Relaxed structures from a DFT study of H at the coherent interface of Ir(111) with Ru(0001)

They can include metastable forms and reference structures, such as a clean host or a free molecule. Learned potentials proposed many of the starting structures, and made any amorphous part.

A slab (HIr72Ru48), relaxed in r2SCAN with the first 24 atoms held:
121
Lattice="8.1561 4.7089 0 -8.1561 4.7089 0 0 0 32.53" pbc="T T F"
Ru -1.365 2.354 12.793
Ru 1.354 2.354 12.793
Ru 4.073 2.354 12.793
Ru -5.443 4.709 12.793
Ru -2.724 4.709 12.793
Ru -0.005 4.709 12.793
Ru 2.713 4.709 12.793
Ru 5.432 4.709 12.793
Ru 8.151 4.709 12.793
Ru -1.365 7.063 12.793
Ru 1.354 7.063 12.793
Ru 4.073 7.063 12.793
Ir -0.005 1.57 14.965
Ir 2.713 1.569 14.965
Ir -4.083 3.924 14.965
Ir -1.365 3.924 14.965
Ir 1.354 3.924 14.965
Ir 4.073 3.924 14.965
Ir 6.791 3.924 14.965
Ir -2.724 6.278 14.965
Ir -0.005 6.278 14.965
Ir 2.713 6.278 14.965
Ir 5.432 6.278 14.965
Ir 1.354 8.633 14.965
Ru -0.006 1.569 6.504
Ru 2.712 1.569 6.504
Ru -4.085 3.924 6.504
Ru -1.366 3.923 6.504
Ru 1.353 3.923 6.504
Ru 4.072 3.924 6.504
Ru 6.79 3.923 6.504
Ru -2.725 6.278 6.504
Ru -0.007 6.278 6.504
Ru 2.712 6.278 6.504
Ru 5.431 6.278 6.504
Ru 1.353 8.632 6.504
Ru -1.365 2.354 8.545
Ru 1.354 2.354 8.545
Ru 4.072 2.354 8.545
Ru -5.443 4.709 8.545
Ru -2.725 4.709 8.545
Ru -0.006 4.709 8.545
Ru 2.713 4.708 8.545
Ru 5.432 4.709 8.545
Ru 8.15 4.709 8.545
Ru -1.365 7.063 8.545
Ru 1.354 7.063 8.545
Ru 4.072 7.063 8.545
Ru -0.008 1.568 10.676
Ru 2.711 1.568 10.676
Ru -4.086 3.922 10.676
Ru -1.367 3.922 10.676
Ru 1.352 3.922 10.676
Ru 4.07 3.922 10.676
Ru 6.789 3.922 10.676
Ru -2.727 6.277 10.676
Ru -0.008 6.277 10.676
Ru 2.711 6.277 10.676
Ru 5.43 6.277 10.676
Ru 1.352 8.631 10.676
Ir 1.356 0.786 17.213
Ir -2.722 3.14 17.214
Ir -0.004 3.14 17.214
Ir 2.715 3.14 17.214
Ir 5.434 3.14 17.214
Ir -4.082 5.494 17.214
Ir -1.363 5.495 17.215
Ir 1.356 5.495 17.214
Ir 4.075 5.495 17.215
Ir 6.793 5.495 17.214
Ir -0.004 7.849 17.214
Ir 2.715 7.849 17.214
Ir -0.002 0.002 19.43
Ir -4.08 2.356 19.431
Ir -1.36 2.355 19.431
Ir 1.357 2.355 19.43
Ir 4.074 2.355 19.431
Ir -5.441 4.711 19.43
Ir -2.721 4.71 19.431
Ir -0.002 4.711 19.431
Ir 2.716 4.711 19.431
Ir 5.434 4.71 19.431
Ir -1.363 7.065 19.431
Ir 1.357 7.067 19.431
Ir -0.003 1.571 21.66
Ir 2.716 1.571 21.66
Ir -4.081 3.925 21.657
Ir -1.363 3.926 21.657
Ir 1.357 3.926 21.657
Ir 4.076 3.926 21.656
Ir 6.794 3.925 21.657
Ir -2.721 6.28 21.656
Ir -0.003 6.279 21.656
Ir 2.716 6.279 21.657
Ir 5.433 6.28 21.656
Ir 1.356 8.634 21.66
Ir -1.358 0.788 23.864
Ir 1.357 0.786 23.867
Ir -5.443 3.145 23.864
Ir -2.721 3.141 23.861
Ir -0.001 3.136 23.864
Ir 2.715 3.136 23.864
Ir 5.435 3.141 23.861
Ir -4.085 5.497 23.864
Ir -1.362 5.495 23.864
Ir 1.357 5.495 23.861
Ir 4.075 5.495 23.864
Ir 0.001 7.853 23.864
Ir -1.377 2.365 26.03
Ir 4.09 2.365 26.03
Ir -2.719 4.715 26.034
Ir -0.007 4.709 26.033
Ir 2.72 4.71 26.034
Ir 5.434 4.714 26.034
Ir 1.357 7.048 26.03
Ir -1.359 7.062 26.034
Ir 4.072 7.062 26.033
Ir 1.357 2.395 26.068
Ir -5.407 4.691 26.068
Ir 8.12 4.691 26.067
H 1.367 0.792 27.047
